Relaxed structures: R-3c Zr3O(10-11) on I41/amd YSi2(001)

2 cells of Zr3O(10-11) on 4 of YSi2(001), with [1-210] along [1-10]; the film is strained by +2.9% and −0.9% in the plane and −0.8% along its normal. The learned potential PET-MAD placed the film on the substrate, for up to three pairs of terminations. DFT then relaxed up to 6 Å on each side of the interface, with the rest of the substrate held and the rest of the film rigid, and the same atoms of each slab alone.

The interface (10 O, 32 Si, 16 Y and 30 Zr atoms), relaxed in r2SCAN+rVV10:
88
Lattice="3.9527 3.9527 0 -7.9054 7.9054 0 0 0 38.4" pbc="T T F"
Si -1.973 3.947 6.719
Si 1.979 3.947 6.719
Si -5.926 7.9 6.719
Si -1.973 7.899 6.719
Y 0.004 1.973 7.815
Y -3.948 5.926 7.815
Y 0.004 5.926 7.815
Y -3.948 9.879 7.815
Si -1.973 3.949 9.006
Si 1.98 3.949 9.006
Si -5.926 7.902 9.006
Si -1.973 7.902 9.006
Si -1.973 1.973 10.255
Si -5.926 5.926 10.255
Si -1.973 5.926 10.255
Si -5.926 9.879 10.255
Y 0 3.951 11.447
Y 3.953 3.951 11.447
Y -3.953 7.904 11.447
Y 0 7.904 11.447
Si -1.976 1.976 12.564
Si 1.976 1.976 12.564
Si -5.929 5.929 12.564
Si -1.976 5.929 12.564
Si 0 1.976 13.816
Si -3.953 5.929 13.816
Si 0 5.929 13.816
Si -3.953 9.882 13.816
Y 1.936 3.945 14.79
Y -1.998 3.936 14.872
Y -5.879 7.93 14.886
Y -1.974 7.958 14.94
Si -0.046 5.853 16.115
Si -3.909 6.047 16.119
Si -3.999 10.233 16.266
Si -0.027 1.133 16.505
Si -0.012 3.64 17.059
Si -3.882 3.978 17.21
Si -3.971 8.031 17.351
Y 1.89 5.808 18.265
Y -5.829 5.881 18.274
Y -1.952 6.036 18.366
Y 1.887 1.916 18.541
Si -3.951 11.669 18.765
Si -0.299 3.883 19.376
Si -3.912 3.984 19.582
Si -3.949 6.259 20.657
Si 2.703 4.253 20.775
O -5.994 9.46 20.782
Zr 0.433 5.673 21.1
Zr -6.45 7.512 21.164
Zr 0.116 2.532 21.643
Zr -1.922 8.189 21.694
Zr -2.487 4.361 22.176
O -0.249 7.143 22.428
Zr -4.688 9.769 22.43
O -0.277 4.42 22.867
O -2.469 10.13 22.917
Zr -4.196 6.653 23.42
Zr 1.936 4.547 23.454
Zr -1.019 6.326 24.166
Zr -6.922 8.175 24.186
Zr -0.576 3.119 24.765
Zr -2.561 8.995 24.844
O -0.913 0.913 25.331
O -2.934 6.796 25.295
Zr 2.613 2.647 25.776
Zr -3.3 4.611 25.759
Zr 1.133 5.455 26.477
Zr -4.796 7.431 26.477
Zr 0.288 0.999 27.201
Zr -1.688 6.928 27.201
O 0.501 7.339 27.606
O -5.428 9.315 27.606
Zr -1.259 3.787 28.082
Zr -3.236 9.716 28.082
Zr 1.837 3.301 28.799
Zr -4.092 5.277 28.799
Zr 0.327 6.149 29.496
Zr -5.602 8.125 29.496
O -0.029 3.968 29.975
O -2.006 9.897 29.975
Zr -0.457 1.661 30.362
Zr -2.433 7.59 30.362
Zr -2.049 4.415 31.008
Zr -4.026 10.345 31.008
Zr 1.225 4.21 31.707
Zr -4.704 6.186 31.707

The strained slab of R-3c Zr3O(10-11) alone (10 O and 30 Zr atoms), relaxed in r2SCAN+rVV10:
40
Lattice="3.9527 3.9527 0 -7.9054 7.9054 0 0 0 24" pbc="T T F"
O -0.256 7.541 6.529
O -6.185 9.518 6.529
Zr -0.174 5.597 6.986
Zr -6.103 7.574 6.986
Zr 0.14 2.442 7.593
Zr -1.837 8.372 7.593
Zr -2.68 4.056 8.06
Zr -4.657 9.986 8.06
O -0.42 4.33 8.71
O -2.396 10.259 8.71
Zr 1.798 4.73 9.186
Zr -4.131 6.707 9.186
Zr -1.049 6.251 9.877
Zr -6.978 8.228 9.876
Zr -0.586 3.117 10.585
Zr -2.562 9.046 10.585
O 2.994 4.855 11.06
O -2.935 6.831 11.06
Zr 2.586 2.653 11.467
Zr -3.343 4.63 11.467
Zr 1.113 5.466 12.203
Zr -4.816 7.442 12.203
Zr 0.268 1.01 12.927
Zr -1.708 6.939 12.927
O 0.481 7.349 13.333
O -5.448 9.326 13.333
Zr -1.279 3.797 13.808
Zr -3.256 9.727 13.808
Zr 1.817 3.312 14.525
Zr -4.112 5.288 14.525
Zr 0.307 6.16 15.223
Zr -5.622 8.136 15.223
O -0.049 3.979 15.701
O -2.026 9.908 15.701
Zr -0.477 1.672 16.088
Zr -2.453 7.601 16.088
Zr -2.069 4.426 16.734
Zr -4.045 10.355 16.734
Zr 1.205 4.221 17.434
Zr -4.724 6.197 17.434

The interface (10 O, 32 Si, 16 Y and 30 Zr atoms), relaxed in r2SCAN+rVV10:
88
Lattice="3.9527 3.9527 0 -7.9054 7.9054 0 0 0 38.4" pbc="T T F"
Si -1.973 3.947 6.756
Si 1.979 3.947 6.756
Si -5.926 7.9 6.756
Si -1.973 7.899 6.756
Y 0.004 1.973 7.852
Y -3.948 5.926 7.852
Y 0.004 5.926 7.852
Y -3.948 9.879 7.852
Si -1.973 3.949 9.044
Si 1.98 3.949 9.044
Si -5.926 7.902 9.044
Si -1.973 7.902 9.044
Si -1.973 1.973 10.293
Si -5.926 5.926 10.293
Si -1.973 5.926 10.293
Si -5.926 9.879 10.293
Y 0 3.951 11.484
Y 3.953 3.951 11.484
Y -3.953 7.904 11.484
Y 0 7.904 11.484
Si -1.976 1.976 12.602
Si 1.976 1.976 12.602
Si -5.929 5.929 12.602
Si -1.976 5.929 12.602
Si 0 1.976 13.854
Si -3.953 5.929 13.854
Si 0 5.929 13.854
Si -3.953 9.882 13.854
Y -1.989 3.967 14.937
Y 1.967 3.955 14.904
Y -5.911 7.893 14.918
Y -1.976 7.891 14.968
Si -3.972 5.856 16.169
Si 0.027 5.9 16.168
Si -3.97 9.942 16.152
Si 0.023 0.227 17.143
Si -0.029 3.741 17.143
Si -3.962 7.886 17.275
Si -0.051 7.867 17.476
Y 2.012 2.015 18.312
Y -2.044 5.887 18.345
Y 1.954 5.932 18.363
Y -1.967 9.836 18.41
Si -3.836 11.702 19.512
Si -0.031 4.183 19.569
Si -4.022 7.946 19.569
Si -0.007 7.83 19.886
Si 0.124 2.031 20.46
Zr 2.077 4.136 21.366
Zr -3.776 6.12 21.401
Zr -1.891 3.577 21.623
Zr -3.999 9.628 21.651
O -1.84 5.679 22.399
O -3.794 11.595 22.614
Zr -1.468 7.838 22.762
Zr 0.6 1.828 23.033
Zr 0.071 5.029 23.525
Zr -5.855 6.921 23.588
Zr -3.076 5.399 24.281
Zr 2.842 3.47 24.368
O -1.344 8.981 24.698
O 0.623 3.134 24.771
Zr -1.58 2.697 25.136
Zr -3.563 8.568 25.101
Zr -0.744 7.13 25.87
Zr -6.674 9.124 25.974
Zr 0.718 4.333 26.619
Zr -5.191 6.273 26.602
O 1.148 6.492 27.053
O -4.781 8.468 27.053
Zr -2.401 4.739 27.455
Zr -4.377 10.668 27.455
Zr -0.942 1.92 28.225
Zr -2.919 7.849 28.225
Zr -0.106 6.37 28.935
Zr -6.035 8.347 28.935
O 3.682 4.001 29.373
O -2.247 5.977 29.373
Zr 1.545 3.532 29.764
Zr -4.384 5.509 29.764
Zr -1.581 4.074 30.481
Zr -3.558 10.003 30.481
Zr -0.077 1.39 31.206
Zr -2.053 7.319 31.206
O 0.206 3.466 31.596
O -1.77 9.395 31.596
Zr 0.748 5.476 31.792
Zr -5.181 7.452 31.792

The strained slab of R-3c Zr3O(10-11) alone (10 O and 30 Zr atoms), relaxed in r2SCAN+rVV10:
40
Lattice="3.9527 3.9527 0 -7.9054 7.9054 0 0 0 24" pbc="T T F"
Zr 2.115 4.098 6.829
Zr -3.815 6.074 6.829
Zr -2.05 3.367 7.481
Zr -4.025 9.295 7.481
O -1.892 5.642 7.756
O -3.868 11.571 7.756
Zr 0.579 1.85 8.211
Zr -1.398 7.779 8.211
Zr 0.039 4.936 8.93
Zr -5.89 6.912 8.93
Zr 2.852 3.434 9.681
Zr -3.077 5.41 9.681
O 0.673 3.061 10.13
O -1.303 8.99 10.13
Zr -1.502 2.653 10.526
Zr -3.478 8.582 10.526
Zr -0.67 7.092 11.266
Zr -6.6 9.068 11.266
Zr 0.787 4.286 12.002
Zr -5.142 6.263 12.002
O 1.199 6.486 12.429
O -4.73 8.462 12.429
Zr -2.35 4.733 12.831
Zr -4.326 10.662 12.831
Zr -0.891 1.914 13.601
Zr -2.867 7.843 13.601
Zr -0.055 6.364 14.312
Zr -5.984 8.341 14.312
O 3.734 3.995 14.75
O -2.196 5.971 14.75
Zr 1.596 3.526 15.141
Zr -4.333 5.502 15.141
Zr -1.53 4.067 15.858
Zr -3.506 9.997 15.858
Zr -0.025 1.383 16.582
Zr -2.002 7.312 16.582
O 0.257 3.46 16.972
O -1.719 9.389 16.972
Zr 0.799 5.47 17.169
Zr -5.13 7.446 17.169

The interface (10 O, 32 Si, 16 Y and 30 Zr atoms), relaxed in r2SCAN+rVV10:
88
Lattice="3.9527 3.9527 0 -7.9054 7.9054 0 0 0 38.4" pbc="T T F"
Si -1.973 3.947 6.727
Si 1.979 3.947 6.727
Si -5.926 7.9 6.727
Si -1.973 7.899 6.727
Y 0.004 1.973 7.823
Y -3.948 5.926 7.823
Y 0.004 5.926 7.823
Y -3.948 9.879 7.823
Si -1.973 3.949 9.015
Si 1.98 3.949 9.015
Si -5.926 7.902 9.015
Si -1.973 7.902 9.015
Si -1.973 1.973 10.264
Si -5.926 5.926 10.264
Si -1.973 5.926 10.264
Si -5.926 9.879 10.264
Y 0 3.951 11.455
Y 3.953 3.951 11.455
Y -3.953 7.904 11.455
Y 0 7.904 11.455
Si -1.976 1.976 12.572
Si 1.976 1.976 12.572
Si -5.929 5.929 12.572
Si -1.976 5.929 12.572
Si 0 1.976 13.824
Si -3.953 5.929 13.824
Si 0 5.929 13.824
Si -3.953 9.882 13.824
Y -1.959 3.936 14.968
Y 1.995 3.946 15.005
Y -5.934 7.929 14.992
Y -1.975 7.905 14.964
Si -3.971 5.969 16.143
Si 0.027 2.062 16.215
Si 0.027 5.814 16.168
Si -3.941 9.834 16.196
Si -3.922 3.922 17.232
Si -7.881 7.919 17.335
Si -3.967 7.879 17.501
Si 0.075 3.958 17.623
Y -1.971 5.895 18.412
Y -1.978 9.8 18.466
Y -5.894 9.869 18.544
Y -1.92 2.015 18.575
Si -0.086 7.82 19.499
Si -7.857 7.921 19.63
Si -3.994 7.762 19.89
Si 0.183 3.996 20.054
Zr -2.114 4.289 21.364
Zr -3.887 10.007 21.396
O -5.967 9.667 21.686
Zr -0.201 1.627 21.776
Zr -2.239 7.354 21.893
O -0.123 7.546 22.018
Zr 0.541 5.653 22.531
Zr -5.439 7.737 22.567
Zr 2.031 3.02 23.449
Zr -4.058 4.984 23.586
O 2.432 5.163 23.715
O -3.589 7.126 23.797
Zr -1.139 3.357 24.267
Zr -3.143 9.257 24.288
Zr 0.314 0.562 24.935
Zr -1.736 6.474 24.994
Zr 1.142 5.055 25.701
Zr -4.83 7.064 25.743
O -1.048 4.638 26.129
O -3.053 10.58 26.135
Zr -3.246 4.234 26.563
Zr -5.222 10.164 26.563
Zr -0.439 2.78 27.293
Zr -2.415 8.709 27.293
Zr -0.932 5.91 28.035
Zr -6.861 7.886 28.035
O 1.461 2.147 28.436
O -0.515 8.076 28.436
Zr 1.881 4.327 28.837
Zr -4.048 6.303 28.837
Zr -2.601 3.456 29.687
Zr -4.578 9.385 29.687
Zr 0.223 2.041 30.312
Zr -1.754 7.97 30.312
O 2.038 5.521 30.792
O -3.891 7.498 30.792
Zr -0.238 5.213 31.009
Zr -6.167 7.19 31.009
Zr 2.418 3.613 31.744
Zr -3.511 5.59 31.744

The strained slab of R-3c Zr3O(10-11) alone (10 O and 30 Zr atoms), relaxed in r2SCAN+rVV10:
40
Lattice="3.9527 3.9527 0 -7.9054 7.9054 0 0 0 24" pbc="T T F"
Zr -2.027 4.193 6.767
Zr -4.003 10.122 6.767
O -0.06 7.598 7.027
O -5.989 9.574 7.027
Zr -0.17 1.362 7.412
Zr -2.146 7.29 7.412
Zr 0.551 5.848 8.158
Zr -5.378 7.824 8.158
Zr 1.984 3.036 8.82
Zr -3.945 5.012 8.82
O 2.44 5.169 9.207
O -3.489 7.146 9.207
Zr -1.132 3.399 9.658
Zr -3.108 9.328 9.658
Zr 0.364 0.572 10.401
Zr -1.612 6.501 10.401
Zr 1.196 5.027 11.152
Zr -4.733 7.004 11.152
O -1.005 4.625 11.568
O -2.982 10.554 11.568
Zr -3.196 4.211 11.989
Zr -5.173 10.14 11.989
Zr -0.39 2.756 12.72
Zr -2.366 8.686 12.72
Zr -0.883 5.886 13.461
Zr -6.812 7.863 13.461
O 1.511 2.123 13.863
O -0.466 8.053 13.863
Zr 1.93 4.303 14.263
Zr -3.999 6.279 14.263
Zr -2.552 3.433 15.114
Zr -4.529 9.362 15.114
Zr 0.272 2.017 15.739
Zr -1.705 7.946 15.739
O 2.087 5.498 16.218
O -3.842 7.474 16.218
Zr -0.189 5.19 16.435
Zr -6.118 7.166 16.435
Zr 2.467 3.59 17.17
Zr -3.462 5.566 17.17
